Relaxed structures: I-42d AgInSe2(110) on Fm-3m CsF(110)

1 cell of AgInSe2(110) on 2 of CsF(110), with [1-1-1] along [1-1-2]; the film is strained by +1.0% and −2.9% in the plane and +0.7% along its normal. The learned potential PET-MAD placed the film on the substrate, for up to three pairs of terminations. DFT then relaxed up to 6 Å on each side of the interface, with the rest of the substrate held and the rest of the film rigid, and the same atoms of each slab alone.

The interface (11 Ag, 18 Cs, 18 F, 11 In and 22 Se atoms), relaxed in r2SCAN+rVV10:
80
Lattice="4.2077 5.9507 0 -4.2077 5.9507 0 0 0 56" pbc="T T F"
Cs -0.001 0.001 7.157
Cs -0.001 5.952 7.157
F 0.012 2.971 7.356
F 0.012 8.922 7.356
F -2.111 5.956 9.123
F 2.097 5.956 9.123
Cs -2.091 2.983 9.274
Cs -2.091 8.933 9.274
F 0.003 2.975 11.423
Cs -0.013 5.95 11.365
Cs 4.195 5.95 11.365
F 0.003 8.925 11.423
Cs -2.104 2.975 13.501
Cs 2.104 2.975 13.501
F -2.104 5.951 13.501
F 2.104 5.951 13.501
Cs 0 0 15.605
F 0 2.975 15.605
Cs 0 5.951 15.605
F 0 8.926 15.605
Cs -2.104 2.975 17.709
Cs 2.104 2.975 17.709
F -2.104 5.951 17.709
F 2.104 5.951 17.709
F 0.008 2.949 19.748
Cs 0.006 5.998 19.847
Cs 0.008 11.858 19.826
F -0.012 8.947 19.894
Cs 1.976 2.987 21.935
Cs -1.951 2.946 21.953
F 2.027 5.933 22.002
F -2.004 5.959 21.991
F 0.011 8.926 23.487
Cs 0.046 11.64 23.888
Cs -0.026 6.36 24.237
F -0.617 2.297 24.789
Se 1.987 4.121 26.122
Se -2.276 4.425 26.639
In -0.163 2.95 26.708
Ag -0.243 9.04 27.334
Ag 2.091 5.213 28.465
Se -0.247 1.234 28.653
In -2.257 5.811 28.799
Se 0.032 7.033 28.883
Ag -0.077 2.641 30.869
Se 2.059 4.198 30.918
Se -2.182 4.254 30.882
In -0.033 8.648 30.925
Se -0.083 1.242 33.105
Ag -2.182 5.633 33.092
In 2.032 5.665 33.085
Se -0.064 7.186 33.057
Se 2.021 4.217 35.242
In -0.068 2.687 35.265
Se -2.164 4.21 35.294
Ag -0.075 8.614 35.258
Se -0.064 1.235 37.419
In -2.175 5.665 37.447
Ag 2.026 5.633 37.454
Se -0.083 7.192 37.467
Ag -0.075 2.664 39.62
Se -2.187 4.217 39.604
In -0.068 8.637 39.627
Se 2.044 4.21 39.656
Se -0.083 1.242 41.829
Ag -2.182 5.633 41.816
In 2.032 5.665 41.808
Se -0.064 7.186 41.781
In -0.099 2.685 43.976
Se -2.155 4.247 44.019
Se 2.003 4.218 43.995
Ag -0.072 8.63 43.968
Se -0.129 1.1 46.035
In -2.076 5.772 46.145
Se 0.108 7.154 46.151
Ag 2.06 5.24 46.454
Ag 0.127 3.103 47.628
In -0.166 9.182 47.707
Se -2.143 4.349 48.296
Se 2.068 4.228 48.847

The strained slab of I-42d AgInSe2(110) alone (11 Ag, 11 In and 22 Se atoms), relaxed in r2SCAN+rVV10:
44
Lattice="4.2077 5.9507 0 -4.2077 5.9507 0 0 0 35.84" pbc="T T F"
Se 2.008 4.192 6.508
Se -2.193 4.325 7.084
In 0.036 3.191 7.645
Ag -0.257 9.053 7.745
Ag 2.021 5.217 8.884
Se -0.231 1.173 9.213
In -2.243 5.746 9.229
Se 0.004 7.051 9.333
Ag -0.038 2.667 11.381
Se -2.169 4.236 11.359
Se 2.09 4.221 11.372
In -0.023 8.628 11.396
Se -0.062 7.174 13.534
Se -0.081 1.23 13.583
Ag -2.18 5.621 13.569
In 2.034 5.654 13.562
In -0.067 2.675 15.742
Se 2.023 4.205 15.719
Ag -0.074 8.603 15.735
Se -2.162 4.198 15.771
Se -0.062 1.223 17.896
Ag 2.028 5.621 17.931
In -2.174 5.654 17.924
Se -0.081 7.181 17.944
Ag -0.074 2.652 20.097
Se -2.185 4.205 20.081
Se 2.046 4.198 20.133
In -0.067 8.625 20.104
Se -0.081 1.23 22.306
Ag -2.18 5.621 22.293
In 2.034 5.654 22.286
Se -0.062 7.174 22.258
Ag -0.07 8.619 24.446
In -0.098 2.673 24.453
Se -2.153 4.236 24.496
Se 2.005 4.206 24.472
Se -0.127 1.088 26.512
In -2.075 5.76 26.622
Se 0.11 7.142 26.628
Ag 2.061 5.228 26.931
Ag 0.128 3.091 28.106
In -0.164 9.171 28.185
Se -2.141 4.337 28.773
Se 2.069 4.216 29.324
